Relaxed structures: Fm-3m Rb2O(110) on Pm-3m BaSnO3(110)

3 cells of Rb2O(110) on 4 of BaSnO3(110), with [1-1-2] along [001]; the film is strained by +0.4% and +0.4% in the plane and −0.3% along its normal. The learned potential PET-MAD placed the film on the substrate, for up to three pairs of terminations. DFT then relaxed up to 6 Å on each side of the interface, with the rest of the substrate held and the rest of the film rigid, and the same atoms of each slab alone.

The interface (28 Ba, 108 O, 48 Rb and 28 Sn atoms), relaxed in r2SCAN+rVV10:
212
Lattice="8.2465 0 0 0 11.6624 0 0 0 53.76" pbc="T T F"
O 2.063 4.471 7.373
O 6.186 4.471 7.373
O 2.063 10.302 7.373
O 6.186 10.302 7.373
Ba 0.001 5.684 8.382
Ba 4.124 5.684 8.382
Ba 0.001 11.515 8.382
Ba 4.124 11.515 8.382
O 0.001 2.621 8.525
O 4.124 2.621 8.525
O 0.001 8.452 8.525
O 4.124 8.452 8.525
Sn 2.063 2.974 8.623
Sn 6.186 2.974 8.623
Sn 2.063 8.805 8.623
Sn 6.186 8.805 8.623
O 2.062 1.304 9.821
O 6.185 1.304 9.821
O 2.062 7.136 9.821
O 6.185 7.136 9.821
O 2.058 4.23 10.194
O 6.181 4.23 10.194
O 2.058 10.061 10.194
O 6.181 10.061 10.194
O -0.001 0.017 11.453
O 4.123 0.017 11.453
Ba 4.121 2.889 11.503
Ba 8.244 2.889 11.503
O -0.001 5.848 11.453
Sn 2.061 5.826 11.457
O 4.123 5.848 11.453
Sn 6.184 5.826 11.457
Ba 4.121 8.72 11.503
Ba 8.244 8.72 11.503
Sn 2.061 11.657 11.457
Sn 6.184 11.657 11.457
O 2.062 1.458 12.926
O 6.185 1.458 12.926
O 2.062 4.373 12.926
O 6.185 4.373 12.926
O 2.062 7.289 12.926
O 6.185 7.289 12.926
O 2.062 10.205 12.926
O 6.185 10.205 12.926
Ba 0 0 14.383
Ba 4.123 0 14.383
O 0 2.916 14.383
Sn 2.062 2.916 14.383
O 4.123 2.916 14.383
Sn 6.185 2.916 14.383
Ba 0 5.831 14.383
Ba 4.123 5.831 14.383
O 0 8.747 14.383
Sn 2.062 8.747 14.383
O 4.123 8.747 14.383
Sn 6.185 8.747 14.383
O 2.062 1.458 15.841
O 6.185 1.458 15.841
O 2.062 4.373 15.841
O 6.185 4.373 15.841
O 2.062 7.289 15.841
O 6.185 7.289 15.841
O 2.062 10.205 15.841
O 6.185 10.205 15.841
O 0 0 17.299
Sn 2.062 0 17.299
O 4.123 0 17.299
Sn 6.185 0 17.299
Ba 0 2.916 17.299
Ba 4.123 2.916 17.299
O 0 5.831 17.299
Sn 2.062 5.831 17.299
O 4.123 5.831 17.299
Sn 6.185 5.831 17.299
Ba 0 8.747 17.299
Ba 4.123 8.747 17.299
O 2.062 1.458 18.757
O 6.185 1.458 18.757
O 2.062 4.373 18.757
O 6.185 4.373 18.757
O 2.062 7.289 18.757
O 6.185 7.289 18.757
O 2.062 10.205 18.757
O 6.185 10.205 18.757
Ba 0 0 20.215
Ba 4.123 0 20.215
O 0 2.916 20.215
Sn 2.062 2.916 20.215
O 4.123 2.916 20.215
Sn 6.185 2.916 20.215
Ba 0 5.831 20.215
Ba 4.123 5.831 20.215
O 0 8.747 20.215
Sn 2.062 8.747 20.215
O 4.123 8.747 20.215
Sn 6.185 8.747 20.215
O 2.062 1.458 21.672
O 6.185 1.458 21.672
O 2.062 4.373 21.672
O 6.185 4.373 21.672
O 2.062 7.289 21.672
O 6.185 7.289 21.672
O 2.062 10.205 21.672
O 6.185 10.205 21.672
O 0 0.035 23.074
Ba 0.01 2.878 23.098
Ba 4.117 2.908 23.086
Sn 2.081 5.822 23.143
O 4.122 5.847 23.062
Sn 6.162 5.816 23.133
O 8.242 5.826 23.142
Ba 0.005 8.732 23.076
Ba 4.109 8.707 23.084
Sn 6.205 11.659 23.137
Sn 2.04 0.005 23.15
O 4.124 11.643 23.161
O 2.045 4.24 24.426
O 6.198 4.242 24.441
O 2.039 10.127 24.489
O 6.202 10.103 24.458
O 2.155 1.359 24.743
O 1.99 7.186 24.706
O 6.221 7.15 24.726
O 6.119 1.324 24.76
Sn 6.166 8.76 25.935
Sn 2.09 2.998 26
Sn 6.182 2.964 25.98
Ba 8.243 5.68 25.984
O 4.097 8.542 25.96
Sn 2.045 8.786 25.97
Ba 4.123 11.525 25.989
O 0.019 2.646 26.059
O 8.237 8.437 26.248
O 4.132 2.62 26.321
Ba 8.168 11.586 26.619
Ba 4.195 5.847 26.746
O 6.32 4.354 27.348
O 1.974 4.468 27.298
O 2.118 10.088 27.448
O 6.073 10.069 27.367
O 7.962 0.204 29.027
Rb 8.079 9.114 29.032
Rb 8.076 2.929 29.117
O 4.288 6.593 29.07
Rb 4.204 9.238 29.131
Rb 4.542 3.665 29.45
Rb 2.292 0.414 29.682
Rb 1.798 5.762 29.727
O 2.136 3.065 30.421
Rb 6.335 0.528 31.296
Rb 6.16 6.024 31.477
O 6.119 3.199 32.003
O 0.594 7.159 32.017
Rb 3.329 7.907 32.028
O 3.223 10.71 32.02
Rb 0.584 9.955 32.121
Rb 0.546 4.077 32.236
Rb 3.528 2.027 32.31
Rb 1.953 0.22 34.377
Rb 7.451 2.164 34.377
O 1.953 3.136 34.377
Rb 4.702 4.108 34.377
Rb 1.953 6.051 34.377
O 4.702 7.023 34.377
Rb 7.451 7.995 34.377
Rb 4.702 9.939 34.377
O 7.451 10.911 34.377
Rb 6.076 0.22 36.741
Rb 3.328 2.164 36.741
O 6.076 3.136 36.741
Rb 0.579 4.108 36.741
Rb 6.076 6.051 36.741
O 0.579 7.023 36.741
Rb 3.328 7.995 36.741
Rb 0.579 9.939 36.741
O 3.328 10.911 36.741
Rb 1.953 0.22 39.105
Rb 7.451 2.164 39.105
O 1.953 3.136 39.105
Rb 4.702 4.108 39.105
Rb 1.953 6.051 39.105
O 4.702 7.023 39.105
Rb 7.451 7.995 39.105
Rb 4.702 9.939 39.105
O 7.451 10.911 39.105
Rb 6.076 0.22 41.47
Rb 3.328 2.164 41.47
O 6.076 3.136 41.47
Rb 0.579 4.108 41.47
Rb 6.076 6.051 41.47
O 0.579 7.023 41.47
Rb 3.328 7.995 41.47
Rb 0.579 9.939 41.47
O 3.328 10.911 41.47
Rb 1.931 0.234 43.837
Rb 7.46 2.159 43.836
Rb 4.68 4.122 43.837
Rb 1.962 6.046 43.836
Rb 7.429 8.009 43.837
Rb 4.711 9.933 43.836
O 1.946 3.138 44.019
O 4.695 7.025 44.019
O 7.444 10.912 44.019
O 6.067 3.129 45.962
O 0.57 7.016 45.962
O 3.318 10.904 45.962
Rb 6.016 0.266 46.324
Rb 3.389 2.119 46.33
Rb 0.518 4.154 46.324
Rb 6.138 6.007 46.33
Rb 3.267 8.041 46.324
Rb 0.64 9.894 46.33

The strained slab of Fm-3m Rb2O(110) alone (24 O and 48 Rb atoms), relaxed in r2SCAN+rVV10:
72
Lattice="8.2465 0 0 0 11.6624 0 0 0 30.24" pbc="T T F"
Rb 1.863 0.236 6.776
Rb 7.484 2.093 6.777
Rb 4.615 4.13 6.769
Rb 1.983 5.976 6.772
Rb 7.363 8.011 6.781
Rb 4.74 9.87 6.769
O 1.922 3.111 7.099
O 4.671 6.992 7.097
O 7.418 10.881 7.101
O 6.048 3.111 9.059
O 0.548 6.998 9.06
O 3.297 10.887 9.057
Rb 6.025 0.207 9.228
Rb 3.316 2.129 9.225
Rb 0.532 4.097 9.229
Rb 6.062 6.011 9.228
Rb 3.278 7.984 9.222
Rb 0.565 9.904 9.231
Rb 1.924 0.195 11.578
Rb 7.421 2.139 11.578
O 1.924 3.111 11.578
Rb 4.672 4.083 11.578
Rb 1.924 6.026 11.578
O 4.672 6.998 11.578
Rb 7.421 7.97 11.578
Rb 4.672 9.914 11.578
O 7.421 10.886 11.578
Rb 6.047 0.195 13.942
Rb 3.298 2.139 13.942
O 6.047 3.111 13.942
Rb 0.549 4.083 13.942
Rb 6.047 6.026 13.942
O 0.549 6.998 13.942
Rb 3.298 7.97 13.942
Rb 0.549 9.914 13.942
O 3.298 10.886 13.942
Rb 1.924 0.195 16.307
Rb 7.421 2.139 16.307
O 1.924 3.111 16.307
Rb 4.672 4.083 16.307
Rb 1.924 6.026 16.307
O 4.672 6.998 16.307
Rb 7.421 7.97 16.307
Rb 4.672 9.914 16.307
O 7.421 10.886 16.307
Rb 6.047 0.195 18.671
Rb 3.298 2.139 18.671
O 6.047 3.111 18.671
Rb 0.549 4.083 18.671
Rb 6.047 6.026 18.671
O 0.549 6.998 18.671
Rb 3.298 7.97 18.671
Rb 0.549 9.914 18.671
O 3.298 10.886 18.671
Rb 1.902 0.209 21.039
Rb 7.43 2.134 21.037
Rb 4.651 4.097 21.039
Rb 1.932 6.021 21.037
Rb 7.399 7.985 21.039
Rb 4.681 9.909 21.037
O 1.916 3.113 21.221
O 4.665 7 21.221
O 7.414 10.887 21.221
O 6.038 3.104 23.163
O 0.54 6.992 23.163
O 3.289 10.879 23.163
Rb 5.986 0.241 23.525
Rb 3.36 2.095 23.531
Rb 0.488 4.129 23.525
Rb 6.109 5.982 23.531
Rb 3.237 8.016 23.525
Rb 0.611 9.869 23.531
